Relaxed structures: amorphous Ge36Sb14S50

A learned potential made each cell by melting and quenching, and DFT then relaxed it at 0 K.

A cell of the glass, with its volume free (36 Ge, 50 S and 14 Sb atoms), relaxed in r2SCAN+rVV10:
100
Lattice="13.5958 0 0 0 13.5958 0 0 0 13.5958" pbc="T T T"
Ge 4.016 7.234 -0.001
Sb 2.423 0.286 0.059
Ge 9.239 8.017 0.192
S 12.647 2.112 0.273
Ge 5.686 12.505 0.427
S 11.219 9.208 0.544
Ge 6.402 3.043 0.792
Ge 9.876 13.283 0.933
Sb 0.099 4.179 1.151
S 11.592 5.525 1.248
S 5.435 8.864 1.303
S 13.299 12.199 1.425
S 6.289 5.228 1.543
S 3.692 12.181 1.559
S 9.778 1.887 1.747
Ge 13.352 0.764 1.943
S 2.83 6.341 1.9
Ge 3.342 9.795 2.08
S 1.855 1.416 2.174
Sb 7.509 12.785 2.339
Ge 7.713 1.849 2.554
Ge 11.388 9.233 2.739
Ge 4.478 5.172 2.802
S 0.046 9.018 2.863
S 4.166 2.999 3.118
Ge 0.906 11.296 3.272
Ge 11.539 5.873 3.415
S 10.219 7.617 3.809
S 10.684 11.067 3.824
S 12.252 1.007 3.895
Sb 7.458 10.378 4.02
S 0.033 6.188 4.329
S 4.946 10.63 4.37
S 7.646 3.042 4.501
S 4.817 6.273 4.737
S 5.25 0.254 4.752
S 11.009 4.216 4.822
Ge 0.829 8.353 5.147
Ge 12.668 11.263 5.1
S 1.962 13.441 5.209
Sb 5.34 2.648 5.299
S 1.161 3.282 5.342
Sb 7.226 6.064 5.325
Ge 0.28 1.245 5.397
S 9.43 13.578 5.725
Ge 12.995 4.584 5.859
Ge 8.179 11.716 6.216
S 12.663 9.294 6.258
Sb 3.627 10.037 6.325
S 6.985 8.296 6.379
Ge 6.118 13.037 6.649
S 12.877 1.07 7.392
Ge 12.683 12.404 7.362
Ge 2.458 0.043 7.523
Ge 8.92 1.217 7.515
S 6.735 4.909 7.46
Ge 5.118 8.167 7.704
S 4.35 12.042 7.733
S 9.918 3.12 7.828
Sb 4.303 5.506 7.776
S 6.662 1.286 7.85
S 1.228 6.769 7.89
Sb 9.216 9.96 7.959
Ge 13.162 5.308 8.238
S 1.136 11.743 8.249
S 11.267 6.539 8.416
Ge 10.984 11.651 9.007
S 2.271 3.005 9.15
S 9.465 13.407 9.245
Ge 0.376 8.59 9.334
Sb 7.114 11.02 9.646
Sb 7.988 6.496 9.754
S 2.647 8.615 9.959
Ge 9.141 3.505 10.169
Sb 13.57 3.469 10.262
S 4.712 5.162 10.307
Sb 5.931 8.522 10.253
Ge 1.382 12.86 10.6
Ge 11.282 6.561 10.658
Ge 3.693 3.157 10.819
S 5.108 1.452 11.061
Ge 10 1.105 11.164
S 3.614 11.964 11.205
S 11.056 4.447 11.333
S 9.589 7.926 11.278
S 13.128 7.432 11.453
Ge 11.348 11.237 11.47
Ge 2.49 10.1 11.586
S 0.465 10.976 11.625
Ge 8.83 11.455 11.699
S 11.836 13.507 11.728
Ge 6.56 5.674 11.997
Sb 1.169 5.304 12.212
S 8.352 0.027 12.476
S 7.636 3.691 12.588
S 2.757 3.323 12.808
Ge 5.876 10.182 12.978
Ge 4.918 1.233 13.333
S 2.306 8.975 13.546
S 8.162 10.217 13.549

A cell of the glass, with its volume free (36 Ge, 50 S and 14 Sb atoms), relaxed in r2SCAN+rVV10:
100
Lattice="13.6379 0 0 0 13.6379 0 0 0 13.6379" pbc="T T T"
Ge 5.106 13.176 0.176
S 7.208 3.046 0.523
S 11.823 3.898 0.469
Ge 6.701 5.212 0.664
S 8.556 6.42 0.675
Ge 12.834 6.06 0.77
S 7.349 10.349 0.936
Sb 1.153 8.679 1.105
S 3.565 9.086 1.093
Sb 4.12 1.825 1.165
Sb 9.44 0.339 1.332
Sb 9.689 11.059 1.325
S 0.176 10.856 1.603
Ge 6.197 11.935 2.061
Ge 2.023 0.332 2.315
S 0.612 2.213 2.347
S 5.586 5.577 2.56
S 11.408 0.631 2.767
Sb 2.131 3.913 3.088
Ge 5.691 1.763 3.305
Ge 13.616 5.562 3.259
Sb 7.646 13.596 3.512
Ge 9.913 5.891 3.668
S 11.543 8.903 3.673
Ge 13.357 10.211 3.717
S 4.788 11.09 3.687
S 11.809 4.247 3.844
S 8.737 3.897 3.886
Ge 6.517 4.019 3.91
Ge 5.321 8.56 3.988
S 1.572 8.922 3.959
Ge 9.747 10.426 4.195
S 7.601 8.397 4.347
Ge 11.249 12.542 4.257
S 2.466 0.272 4.623
S 13.364 12.005 4.97
Ge 0.707 7.114 5.09
Ge 4.424 1.034 5.304
Ge 5.082 12.253 5.73
S 5.683 4.824 5.843
S 2.659 6.318 5.821
S 13.38 1.638 5.872
Ge 11.757 3.192 5.86
Sb 1.778 4.001 5.961
S 9.865 6.48 6.088
S 10.327 13.254 6.244
S 5.043 8.289 6.4
S 7.622 1.763 6.538
Ge 9.853 1.723 6.585
Ge 7.464 8.783 6.634
S 10.114 10.125 6.606
Ge 11.162 8.232 6.721
S 3.229 11.45 6.752
S 6.944 11.413 6.808
S 13.385 8.185 6.851
Ge 3.723 2.596 7.234
S 12.457 4.855 7.318
Sb 7.263 3.987 7.538
Ge 4.137 9.753 7.845
Ge 0.302 1.533 8.09
Ge 10.231 5.355 8.26
S 2.406 1.008 8.371
S 10.421 2.248 8.737
S 12.921 13.24 8.739
S 10.661 7.627 8.963
S 2.548 8.762 8.954
Ge 6.061 10.868 8.95
Ge 13.475 3.758 9.106
S 9.466 12.411 9.141
S 1.754 4.835 9.341
S 5.6 6.761 9.347
Sb 5.441 2.75 9.452
S 12.46 10.174 9.587
Ge 10.942 0.285 9.654
S 7.777 9.808 9.926
S 5.481 12.816 9.906
Sb 12.803 7.838 10.316
Sb 0.6 11.555 10.544
Ge 3.693 7.514 10.614
S 11.992 4.447 10.666
Ge 5.986 5.097 10.763
S 7.635 1.46 11.027
S 8.305 5.018 11.014
Ge 8.723 11.516 11.076
Ge 2.547 3.892 11.362
S 4.993 9.362 11.481
S 0.868 2.17 11.66
S 11.286 0.721 11.789
Ge 6.795 13.069 11.764
Ge 8.427 7.3 12.166
S 1.282 9.46 12.197
Ge 13.26 3.806 12.443
Sb 9.001 2.97 12.48
Ge 10.622 10.688 12.482
Sb 11.151 8.072 12.701
S 5.146 5.735 12.779
Ge 3.414 10.106 12.753
Sb 12.602 12.521 12.793
S 1.135 5.392 12.938
S 3.194 12.316 12.953

A cell of the glass, with its volume free (36 Ge, 50 S and 14 Sb atoms), relaxed in r2SCAN+rVV10:
100
Lattice="13.6248 0 0 0 13.6248 0 0 0 13.6248" pbc="T T T"
Ge 6.191 12.395 0.289
S 6.055 3.116 0.427
S 9.866 11.406 0.418
S 2.063 9.249 0.523
S 5.872 10.185 0.552
Sb 13.563 12.309 0.741
S 10.326 3.512 0.996
Ge 4.296 1.822 1.139
Ge 2.936 5.759 1.099
Sb 12.534 6.545 1.132
S 4.989 6.661 1.181
S 12.035 8.937 1.371
S 11.99 0.396 1.655
Ge 1.366 7.499 1.752
S 3.11 12.318 1.909
Sb 3.916 10.008 2.039
Sb 6.441 4.953 2.248
Ge 3.138 3.624 2.284
Ge 12.28 3.594 2.346
Ge 9.92 9.053 2.37
Ge 9.896 12.915 2.642
Sb 5.24 13.463 2.62
S 1.387 2.883 3.466
S 7.622 1.367 3.626
S 12.269 5.829 3.576
S 10.784 10.928 3.662
S 4.774 4.077 3.798
S 1.767 7.905 3.916
Sb 0.437 10.013 4.225
Ge 10.938 2.737 4.326
Ge 10.795 7.517 4.432
S 6.672 7.597 4.362
S 7.202 11.482 4.519
Ge 8.421 3.423 4.594
S 10.953 0.5 4.798
Ge 2.729 1.421 4.923
Ge 9.015 10.131 5.173
S 0.693 0.232 5.277
Ge 0.921 4.568 5.339
S 3.795 11.688 5.421
Ge 7.628 13.531 5.369
Sb 4.632 8.54 5.47
S 9.712 5.967 5.786
Ge 12.532 8.594 5.886
S 12.483 3.391 6.138
Ge 7.674 6.758 6.163
Ge 1.551 11.529 6.341
S 5.681 0.697 6.515
Sb 3.994 5.893 6.514
Ge 9.632 0.466 6.808
S 8.688 2.741 6.847
Ge 0.223 1.711 6.894
S 2.153 2.884 6.869
S 6.332 5.23 7.116
S 0.119 7.016 7.064
S 9.648 11.246 7.113
Ge 4.685 12.439 7.284
S 7.998 8.429 7.622
Ge 11.478 10.028 7.603
Ge 5.854 9.123 7.805
S 2.392 9.539 7.889
S 12.915 11.699 7.9
Ge 6.692 2.354 8.17
S 6.26 11.277 8.323
S 3.133 12.966 8.849
Ge 11.583 13.394 8.782
Ge 1.193 7.815 8.928
S 13.509 1.185 8.983
S 10.889 6.515 9.099
Sb 3.266 6.093 9.28
S 7.998 0.716 9.451
Ge 11.335 8.687 9.737
Ge 2.634 10.91 9.66
Ge 4.857 8.17 9.905
Ge 8.95 11.647 10.236
Sb 8.222 6.997 10.43
S 10.693 3.116 10.459
S 7.202 3.952 10.696
Ge 8.597 2.267 10.898
S 0.779 11.209 10.857
Ge 10.984 5.332 11.033
S 9.501 9.23 11.001
S 11.091 12.472 11.012
S 3.991 9.887 11.067
S 3.794 2.571 11.165
Sb 13.541 8.853 11.333
Sb 1.35 3.865 11.382
S 6.216 7.683 11.65
S 13.017 5.721 11.772
Ge 5.195 4.361 12.032
S 5.078 13.05 12.02
Sb 0.889 0.381 12.192
S 9.459 6.136 12.431
S 2.524 5.759 12.501
Ge 3.505 0.854 12.659
Ge 11.8 10.923 12.736
Ge 8.346 12.373 12.658
S 8.717 1.136 12.93
Sb 11.25 1.753 13.232
S 0.679 2.602 13.429

A cell of the glass, with its volume free (36 Ge, 50 S and 14 Sb atoms), relaxed in r2SCAN+rVV10:
100
Lattice="13.5599 0 0 0 13.5599 0 0 0 13.5599" pbc="T T T"
Sb 0.73 11.717 0.327
Ge 12.187 2.759 0.423
Sb 2.575 3.568 0.533
Ge 8.995 9.314 0.577
Ge 10.98 13.059 0.569
S 9.361 4.931 0.681
Ge 8.815 11.814 0.749
Ge 1.885 8.263 0.807
Sb 5.269 13.421 1.412
Sb 7.53 6.261 1.645
S 12.433 6.311 1.633
S 0.021 1.534 1.709
S 3.481 9.714 1.737
Sb 7.069 2.112 1.899
Ge 11.197 4.424 1.959
S 9.372 8.072 2.525
Ge 12.339 13.386 2.63
S 7.814 11.938 2.717
S 2.885 13.335 2.81
Sb 0.948 6.199 2.904
S 4.517 5.46 3.279
S 0.391 9.949 3.418
S 6.014 8.858 3.529
S 10.64 1.025 3.656
Ge 2.61 9.921 3.748
Ge 6.082 3.83 3.774
S 10.811 10.936 3.768
S 8.124 4.924 4.24
Ge 1.225 0.675 4.341
Ge 0.382 3.936 4.355
S 2.265 2.74 4.499
Sb 11.191 3.383 4.528
Ge 4.918 7.238 4.547
Sb 8.254 9.119 4.513
Ge 9.299 12.548 4.516
Ge 12.851 11.678 4.62
Ge 3.495 12.071 4.584
S 5.669 12.56 4.906
S 2.924 8.068 5.067
S 11.349 6.435 5.239
Ge 0.003 7.034 5.362
Sb 5.178 2.317 5.811
Ge 8.184 6.649 5.78
S 7.569 1.693 6.156
S 2.289 13.066 6.156
S 0.978 5.165 6.304
S 5.97 6.757 6.546
S 13.363 1.419 7.014
Ge 0.758 10.767 6.968
S 10.429 9.264 7.137
Ge 5.638 12.136 7.114
S 4.464 10.249 7.178
S 10.45 13.317 7.2
S 0.256 8.21 7.318
Sb 10.439 6.79 7.563
Sb 4.986 4.533 7.691
S 7.6 11.223 7.682
S 10.241 3.264 8.038
Ge 8.183 2.368 8.169
Ge 2.33 7.334 8.244
S 4.901 0.281 8.319
Ge 11.554 1.4 8.287
Sb 1.416 2.667 8.422
Ge 13.292 4.807 8.394
Ge 2.794 10.966 8.579
Ge 8.996 12.621 8.724
S 13.045 11.509 8.783
S 6.938 4.051 9.024
Ge 11.356 10.116 9.009
S 8.189 0.817 9.823
S 1.407 5.732 9.793
S 2.234 9.105 9.911
S 12.212 8.347 10.05
S 5.583 7.785 10.061
Ge 4.135 12.519 10.083
S 8.71 7.132 10.233
S 9.873 11.265 10.28
S 11.933 1.148 10.442
Ge 0.523 1.802 10.756
Ge 7.379 8.838 11.076
Ge 6.274 11.44 11.131
Ge 10.623 7.382 11.297
Ge 3.992 8.656 11.305
S 11.492 5.358 11.416
S 5.154 2.12 11.673
Sb 2.075 13.351 11.734
Sb 4.185 4.622 11.894
Ge 0.113 6.069 11.949
S 4.543 10.481 12.419
Ge 0.434 3.604 12.475
S 12.255 12.092 12.575
Ge 7.262 2.919 12.772
S 3.405 7.15 12.834
S 0.864 9.578 12.803
S 6.381 5.13 12.871
S 10.831 8.834 12.984
S 7.189 12.797 12.987
Ge 3.726 1.274 13.245
S 10.374 1.526 13.362
S 7.179 8.211 13.46

A cell of the glass, with its volume free (36 Ge, 50 S and 14 Sb atoms), relaxed in r2SCAN+rVV10:
100
Lattice="13.6925 0 0 0 13.6925 0 0 0 13.6925" pbc="T T T"
S 0.971 5.149 0.125
Ge 11.435 5.613 0.062
S 5.075 9.628 0.087
Ge 3.451 0.651 0.257
Sb 7.753 2.744 0.289
Ge 13.66 3.063 0.364
Ge 8.457 7.35 0.602
S 1.737 8.508 0.591
S 11.173 11.931 1.119
S 2.311 12.47 1.112
S 6.478 0.795 1.372
Ge 2.926 4.693 1.377
S 6.481 6.263 1.491
S 12.193 3.505 2.034
Ge 12.094 10.133 1.973
S 10.219 6.872 2.202
S 2.064 2.906 2.53
S 8.776 3.337 2.493
Ge 9.366 12.245 2.61
Sb 3.396 7.023 2.748
S 8.526 9.96 2.739
Sb 5.026 11.768 2.809
Ge 7.267 4.892 2.989
Ge 10.359 8.892 3.229
S 13.586 0.248 3.255
Ge 5.883 1.559 3.316
S 0.093 10.52 3.47
S 5.366 3.732 3.555
Sb 0.58 6.779 3.585
S 4.059 0.272 3.797
Sb 11.911 1.852 3.876
S 3.588 10.161 3.879
Ge 1.134 4.206 4.124
Ge 12.751 12.233 4.498
S 7.955 6.206 4.663
S 10.575 12.131 4.695
S 6.657 11.464 4.788
Sb 10.36 5.545 4.859
S 7.272 0.973 4.971
Ge 5.364 9.454 5.346
S 13.361 3.178 5.451
Ge 3.967 6.345 5.471
Sb 11.452 8.131 5.579
S 2.891 4.185 5.659
Ge 7.68 3.037 6.061
Ge 4.732 1.193 6.189
Sb 1.566 7.311 6.271
Ge 5.693 12.54 6.638
Sb 1.947 11.449 6.699
S 13.285 12.373 6.655
S 9.537 1.923 7.083
S 7.696 8.251 7.277
S 4.789 10.601 7.348
S 10.675 5.474 7.441
S 2.579 1.498 7.683
Sb 1.388 4.729 7.666
Sb 7.234 5.843 7.754
Ge 9.88 8.512 7.775
S 7.628 12.872 7.817
Ge 4.713 6.65 7.939
S 6.107 2.437 8.051
S 10.184 10.705 8.061
Ge 10.369 3.522 8.408
Sb 1.23 9.181 8.365
S 3.531 4.942 8.927
S 12.261 2.431 8.97
Sb 1.876 13.195 9.008
Ge 7.935 1.184 9.134
Ge 3.902 8.746 9.26
Ge 8.434 11.244 9.367
Ge 4.148 2.062 9.457
S 4.292 13.202 9.665
Ge 9.952 7.541 10.1
S 13.549 5.788 10.209
S 9.223 3.733 10.312
Ge 7.007 9.402 10.348
Sb 7.922 5.874 10.527
Ge 13.086 3.648 10.629
S 9.658 12.79 10.592
S 1.392 2.612 10.979
S 3.481 7.455 11.299
S 9.144 9.187 11.415
Ge 11.929 6.943 11.523
S 2.417 10.918 11.544
S 6.534 0.838 11.56
S 12.904 9.009 11.578
Ge 2.569 4.943 11.824
Ge 4.687 13.062 11.987
Ge 6.073 10.953 12.182
S 13.473 13.327 12.262
Ge 8.364 13.393 12.297
S 11.919 3.413 12.495
Ge 3.191 9.134 12.698
Ge 1.248 1.244 12.839
S 9.217 5.331 13.229
Ge 0.981 11.681 13.191
S 9.586 1.176 13.438
S 4.152 3.965 13.379
S 7.745 11.679 13.545
Ge 13.495 9.564 13.667

A cell of the glass, with its volume free (36 Ge, 50 S and 14 Sb atoms), relaxed in r2SCAN+rVV10:
100
Lattice="13.6885 0 0 0 13.6885 0 0 0 13.6885" pbc="T T T"
Sb 6.746 0.285 0.007
Ge 5.016 10.815 0.02
Sb 8.886 5.925 0.06
S 11.594 2.387 0.67
Ge 13.334 4.054 0.823
Sb 2.466 6.45 1.025
Ge 12.439 7.659 0.99
S 3.249 9.836 0.952
S 11.577 12.366 0.962
S 10.41 8.629 1.39
S 8.609 0.581 1.502
S 6.033 12.152 1.514
Ge 2.604 3.812 1.681
S 1.258 12.987 1.713
Ge 9.116 12.056 1.992
Sb 5.133 6.042 2.298
S 4.755 3.653 2.504
S 9.031 5.416 2.453
Ge 13.026 12.709 2.702
Ge 3.166 10.772 3.02
S 12.873 4.202 3.108
Sb 0.439 7.034 3.107
Ge 9.636 7.467 3.141
Ge 3.167 13.32 3.185
Sb 0.928 2.489 3.417
S 7.76 8.529 3.612
Ge 1.082 9.617 3.791
S 12.676 10.742 3.802
S 12.14 0.6 3.949
S 4.489 9.157 4.034
Ge 9.487 12.432 4.555
S 11.181 7.377 4.744
S 8.935 0.845 5.194
S 2.213 13.058 5.33
S 7.604 11.505 5.542
Ge 8.043 9.357 5.697
Ge 1.377 6.11 5.77
Ge 11.613 11.775 5.806
Ge 1.163 3.623 5.888
Sb 6.2 5.698 5.952
Ge 3.528 8.796 5.99
S 1.427 9.502 6.075
Ge 12.872 0.277 6.219
Sb 3.683 1.064 6.287
S 8.77 5.213 6.378
S 12.681 3.716 6.54
S 3.516 6.581 6.483
Ge 10.22 8.542 6.466
Ge 10.444 1.25 6.807
Ge 6.561 8.067 7.23
S 11.695 10.035 7.21
S 6.796 2.317 7.389
S 1.744 2.038 7.525
Ge 8.93 3.22 7.578
S 0.075 6.693 7.712
S 4.816 9.515 7.665
Ge 5.33 4.051 7.952
Sb 9.945 6.614 8.328
S 6.266 12.782 8.497
S 9.512 13.556 8.465
Ge 4.157 13.551 8.635
Sb 13.126 4.528 8.855
S 2.609 11.962 8.973
S 8.482 10.478 9.101
Sb 2.434 3.761 9.407
Ge 1.474 7.572 9.392
Ge 6.889 1.14 9.626
S 0.297 9.511 9.639
S 12.943 0.676 9.653
Sb 7.512 7.509 9.654
S 8.862 3.822 9.759
Ge 6.816 4.936 9.787
Ge 4.031 7.58 9.965
Ge 10.969 13.413 10.09
S 4.462 1.432 10.176
Ge 6.422 11.06 10.237
S 10.758 8.012 10.791
S 11.493 11.433 10.907
Ge 9.641 10.08 10.977
S 0.381 6.471 11.107
Ge 2.765 11.255 11.097
Ge 12.932 8.396 11.241
S 3.55 5.561 11.4
S 3.195 9.12 11.599
Ge 0.338 0.334 11.655
S 7.734 12.481 11.809
S 10.178 0.786 11.976
Sb 1.153 2.873 11.977
Sb 5.587 4.26 12.105
S 0.887 11.91 12.149
Ge 10.672 3.238 12.158
S 4.354 12.382 12.211
S 6.525 9.38 12.955
S 8.571 3.572 13.167
Ge 8.5 10.66 13.179
Ge 12.048 0.455 13.263
S 13.217 9.253 13.257
S 2.969 2.442 13.526
S 11.878 5.71 13.583
S 6.202 6.161 13.611
